Relaxed structures from a DFT study of the gas-phase ligand exchange TaI5 + SiH3N(CH3)2 → Ta(N(CH3)2)I4 + SiH3I

They can include metastable forms and fragments. Learned potentials proposed many of the starting structures.

A free molecule (2 C, 6 H, 4 I, 1 N and 1 Ta atoms, singlet), relaxed in ωB97X-D3(BJ):
14
pbc="F F F"
Ta -0.971 0.312 1.193
C -0.023 0.447 -1.595
H -0.986 0.972 -1.652
H 0.775 1.163 -1.858
H -0.031 -0.385 -2.318
N 0.204 -0.065 -0.25
C 1.396 -0.889 -0.093
H 1.277 -1.826 -0.663
H 1.552 -1.147 0.963
H 2.281 -0.341 -0.457
I 0.129 0.303 3.594
I -1.587 -2.277 1.557
I -3.485 0.775 0.53
I -0.53 2.958 1.049

The reactants' complex (2 C, 9 H, 5 I, 1 N, 1 Si and 1 Ta atoms, singlet), relaxed in ωB97X-D3(BJ):
19
pbc="F F F"
Ta 1.825 0.229 0.969
I 4.098 0.677 2.173
I 2.944 0.069 -1.446
I 0.458 0.084 3.255
I 1.363 2.849 0.725
I 2.053 -2.441 1.101
C -0.38 0.682 -1.549
H -0.032 1.721 -1.483
H 0.276 0.133 -2.232
H -1.406 0.671 -1.949
N -0.365 0.051 -0.193
C -1.498 0.666 0.563
H -2.406 0.656 -0.061
H -1.69 0.106 1.484
H -1.255 1.704 0.825
Si -0.859 -1.663 -0.47
H -2.168 -1.554 -1.173
H -1.068 -2.328 0.828
H 0.112 -2.314 -1.366
